Relaxed point defects in Ho6Ir5 (Immm)

Each is one defect in a periodic cell, named by the atoms that it adds and removes. Nearby atoms may have rearranged, and its site needn't be the most stable one. Unless it was free, the lattice is the bulk crystal's, which may come from another functional.

One Ho vacancy (Ho29Ir25), relaxed in r2SCAN:
54
Lattice="7.2003 3.3242 -7.219 7.2003 3.3242 7.219 -4.8002 -13.2968 0" pbc="T T T"
Ho 4.669 -8.275 -4.982
Ho 4.791 -1.647 -4.809
Ir 7.186 0.046 -4.81
Ho 4.749 1.653 -4.769
Ir 2.408 -6.548 -4.659
Ho 4.841 -4.98 -4.738
Ir 7.198 3.286 -4.705
Ir 9.587 3.325 -2.454
Ir -0.017 -9.971 -2.427
Ho 2.379 -8.311 -2.4
Ir 4.806 -6.66 -2.401
Ir -0.005 -6.636 -2.393
Ho 2.391 -4.95 -2.36
Ir 4.84 -3.334 -2.4
Ho 2.413 -1.675 -2.392
Ho 7.217 -1.651 -2.442
Ir 4.785 0.005 -2.386
Ir 9.619 -0.029 -2.394
Ho 7.215 1.669 -2.386
Ho 7.341 -4.961 -2.225
Ho 4.743 -8.391 0
Ho -0.048 -8.306 0
Ir 7.005 -6.747 0
Ir 2.347 -6.642 0
Ho 4.754 -5.023 0
Ho -0.043 -4.868 0
Ho 9.643 -1.979 0
Ho 4.879 -1.717 0
Ho -0.025 -1.34 0
Ir 2.585 -0.077 0
Ir 7.263 -0.057 0
Ir 11.988 -0.026 0
Ho 9.625 1.565 0
Ho 4.866 1.661 0
Ho 7.341 -4.961 2.225
Ir -0.017 -9.971 2.427
Ho 2.379 -8.311 2.4
Ir 4.806 -6.66 2.401
Ir -0.005 -6.636 2.393
Ho 2.391 -4.95 2.36
Ir 4.84 -3.334 2.4
Ho 2.413 -1.675 2.392
Ho 7.217 -1.651 2.442
Ir 4.785 0.005 2.386
Ir 9.619 -0.029 2.394
Ho 7.215 1.669 2.386
Ir 9.587 3.325 2.454
Ir 2.408 -6.548 4.659
Ho 4.841 -4.98 4.738
Ir 7.198 3.286 4.705
Ho 4.791 -1.647 4.809
Ir 7.186 0.046 4.81
Ho 4.749 1.653 4.769
Ho 4.669 -8.275 4.982

One Ir vacancy (Ho30Ir24), relaxed in r2SCAN:
54
Lattice="7.2003 3.3242 -7.219 7.2003 3.3242 7.219 -4.8002 -13.2968 0" pbc="T T T"
Ho 4.792 -8.303 -4.824
Ir 2.396 -6.636 -4.783
Ho 4.796 -5.003 -4.827
Ho 4.804 -1.645 -4.827
Ir 7.204 -0.012 -4.783
Ho 4.809 1.655 -4.824
Ir -0.003 -9.972 -2.434
Ho 2.397 -8.309 -2.408
Ir 4.793 -6.651 -2.401
Ir 0.001 -6.643 -2.393
Ho 2.398 -4.958 -2.4
Ho 7.196 -4.98 -2.398
Ir 4.8 -3.324 -2.431
Ho 2.404 -1.669 -2.398
Ho 7.203 -1.69 -2.4
Ir 4.808 0.002 -2.401
Ir 9.599 -0.005 -2.393
Ho 7.203 1.661 -2.408
Ir 9.603 3.323 -2.434
Ho 0.01 -8.32 0.005
Ho 4.784 -8.315 0.007
Ir 2.394 -6.658 -0.02
Ir 7.199 -6.65 -0.002
Ho -0.003 -4.966 0.006
Ho 4.797 -4.972 0.003
Ho 9.599 -4.991 0.021
Ho 0.001 -1.657 0.021
Ho 4.803 -1.677 0.003
Ho 9.603 -1.683 0.006
Ir 2.402 0.001 -0.002
Ir 7.207 0.01 -0.02
Ho 4.816 1.667 0.007
Ho 9.59 1.671 0.005
Ir -0.018 -9.993 2.429
Ho 2.398 -8.328 2.405
Ir -0.004 -6.675 2.389
Ir 4.805 -6.647 2.392
Ho 2.395 -4.982 2.398
Ho 7.207 -4.972 2.398
Ir 4.8 -3.324 2.432
Ho 2.394 -1.676 2.398
Ho 7.205 -1.666 2.398
Ir 4.796 -0.002 2.392
Ir 9.604 0.027 2.389
Ho 7.203 1.68 2.405
Ir 9.618 3.345 2.429
Ho 4.796 -8.303 4.815
Ir 2.399 -6.671 4.813
Ho 4.791 -4.993 4.809
Ho 4.81 -1.656 4.809
Ir 7.201 0.023 4.813
Ho 4.804 1.655 4.815
Ir 7.2 3.324 4.842
Ir 4.8 -3.324 7.215
